Relaxed structures: Re(0001) on CaF2(111) (fluorite structure)

The metal film is strained to fit the substrate, and the learned potential PET-MAD placed it. DFT then relaxed the substrate's upper half and the film's two nearest planes, with the rest of the film rigid.

The substrate's slab alone (21 Ca and 42 F atoms), relaxed in r2SCAN+rVV10:
63
Lattice="-9.5745 3.3167 0 -7.6596 -6.6334 0 0 0 27.8705" pbc="T T F"
F -11.485 -4.422 5.5
F -7.655 -4.422 5.5
F -13.4 -1.105 5.5
F -9.57 -1.105 5.5
F -5.74 -1.105 5.5
F -1.91 -1.105 5.5
F -7.655 2.212 5.5
Ca -9.573 -5.53 6.313
Ca -15.318 -2.213 6.313
Ca -11.488 -2.213 6.313
Ca -7.658 -2.213 6.313
Ca -3.828 -2.213 6.313
Ca -9.573 1.104 6.313
Ca -5.743 1.104 6.313
F -13.402 -3.317 7.116
F -9.572 -3.317 7.116
F -5.742 -3.317 7.116
F -11.487 0 7.116
F -7.657 0 7.116
F -3.827 0 7.116
F -9.572 3.316 7.116
F -9.574 -5.528 8.659
F -15.319 -2.211 8.659
F -11.489 -2.211 8.659
F -7.659 -2.211 8.659
F -3.829 -2.211 8.659
F -9.574 1.105 8.659
F -5.744 1.105 8.659
Ca -13.404 -3.317 9.454
Ca -9.575 -3.317 9.454
Ca -5.745 -3.317 9.454
Ca -11.489 0 9.454
Ca -7.66 0 9.454
Ca -3.83 0 9.454
Ca 0 0 9.454
F -11.487 -4.422 10.243
F -7.66 -4.423 10.241
F -13.403 -1.106 10.242
F -9.573 -1.103 10.243
F -5.745 -1.106 10.243
F -1.913 -1.104 10.243
F -7.659 2.214 10.242
F -7.656 -6.631 11.785
F -13.401 -3.315 11.786
F -9.569 -3.312 11.788
F -5.742 -3.317 11.774
F -11.488 0.003 11.787
F -7.652 0.008 11.78
F -3.832 -0.001 11.781
Ca -11.486 -4.421 12.576
Ca -7.656 -4.417 12.57
Ca -13.401 -1.104 12.574
Ca -9.569 -1.099 12.575
Ca -5.746 -1.11 12.572
Ca -1.918 -1.104 12.573
Ca -7.652 2.213 12.573
F -9.585 -5.519 13.363
F -15.301 -2.198 13.364
F -11.483 -2.207 13.379
F -7.648 -2.197 13.352
F -3.834 -2.213 13.359
F -9.572 1.093 13.367
F -5.735 1.114 13.366

The substrate's slab alone (21 Ca and 42 F atoms), relaxed in r2SCAN+rVV10:
63
Lattice="-9.5745 3.3167 0 -7.6596 -6.6334 0 0 0 27.8705" pbc="T T F"
F -11.485 -4.422 5.5
F -7.655 -4.422 5.5
F -13.4 -1.105 5.5
F -9.57 -1.105 5.5
F -5.74 -1.105 5.5
F -1.91 -1.105 5.5
F -7.655 2.212 5.5
Ca -9.573 -5.53 6.313
Ca -15.318 -2.213 6.313
Ca -11.488 -2.213 6.313
Ca -7.658 -2.213 6.313
Ca -3.828 -2.213 6.313
Ca -9.573 1.104 6.313
Ca -5.743 1.104 6.313
F -13.402 -3.317 7.116
F -9.572 -3.317 7.116
F -5.742 -3.317 7.116
F -11.487 0 7.116
F -7.657 0 7.116
F -3.827 0 7.116
F -9.572 3.316 7.116
F -9.574 -5.528 8.659
F -15.319 -2.211 8.659
F -11.489 -2.211 8.659
F -7.659 -2.211 8.659
F -3.829 -2.211 8.659
F -9.574 1.105 8.659
F -5.744 1.105 8.659
Ca -13.404 -3.317 9.454
Ca -9.575 -3.317 9.454
Ca -5.745 -3.317 9.454
Ca -11.489 0 9.454
Ca -7.66 0 9.454
Ca -3.83 0 9.454
Ca 0 0 9.454
F -11.489 -4.422 10.252
F -7.66 -4.422 10.252
F -13.404 -1.105 10.252
F -9.575 -1.105 10.252
F -5.745 -1.105 10.252
F -1.915 -1.105 10.252
F -7.66 2.211 10.252
F -13.406 -3.319 11.797
F -9.576 -3.319 11.797
F -5.746 -3.319 11.797
F -11.491 -0.003 11.797
F -7.661 -0.003 11.797
F -3.831 -0.003 11.797
F -0.002 -0.003 11.797
Ca -11.494 -4.424 12.597
Ca -7.664 -4.424 12.597
Ca -13.409 -1.107 12.597
Ca -9.579 -1.107 12.597
Ca -5.749 -1.107 12.597
Ca -1.919 -1.107 12.597
Ca -7.664 2.21 12.597
F -9.578 -5.53 13.413
F -15.323 -2.214 13.413
F -11.493 -2.214 13.413
F -7.663 -2.214 13.413
F -3.833 -2.214 13.413
F -9.578 1.103 13.413
F -5.748 1.103 13.413

The strained film alone (52 Re atoms), relaxed in r2SCAN+rVV10:
52
Lattice="-9.5745 3.3167 0 -7.6596 -6.6334 0 0 0 27.8705" pbc="T T F"
Re -7.856 -4.806 15.813
Re -10.654 -4.55 15.812
Re -13.453 -4.295 15.812
Re -3.437 -2.765 15.812
Re -6.235 -2.509 15.813
Re -9.034 -2.254 15.812
Re -11.833 -1.999 15.812
Re -14.631 -1.744 15.813
Re -1.816 -0.468 15.813
Re -4.615 -0.213 15.812
Re -7.414 0.042 15.813
Re -10.212 0.297 15.813
Re -8.592 2.593 15.813
Re -9.328 -5.484 17.867
Re -4.909 -3.443 17.867
Re -7.708 -3.188 17.867
Re -10.507 -2.933 17.867
Re -13.305 -2.678 17.867
Re -16.104 -2.423 17.867
Re -3.289 -1.147 17.867
Re -6.088 -0.892 17.867
Re -8.886 -0.637 17.867
Re -11.685 -0.382 17.867
Re -4.467 1.404 17.867
Re -7.266 1.659 17.867
Re -10.065 1.914 17.867
Re -7.855 -4.803 20.128
Re -10.654 -4.548 20.128
Re -13.452 -4.293 20.128
Re -3.436 -2.762 20.128
Re -6.235 -2.507 20.128
Re -9.033 -2.252 20.128
Re -11.832 -1.997 20.128
Re -14.631 -1.741 20.128
Re -1.816 -0.466 20.128
Re -4.614 -0.211 20.128
Re -7.413 0.045 20.128
Re -10.212 0.3 20.128
Re -8.591 2.596 20.128
Re -9.328 -5.483 22.352
Re -4.909 -3.442 22.352
Re -7.708 -3.187 22.352
Re -10.506 -2.932 22.352
Re -13.305 -2.677 22.352
Re -16.104 -2.422 22.352
Re -3.289 -1.146 22.352
Re -6.087 -0.891 22.352
Re -8.886 -0.636 22.352
Re -11.685 -0.381 22.352
Re -4.467 1.405 22.352
Re -7.266 1.66 22.352
Re -10.064 1.915 22.352
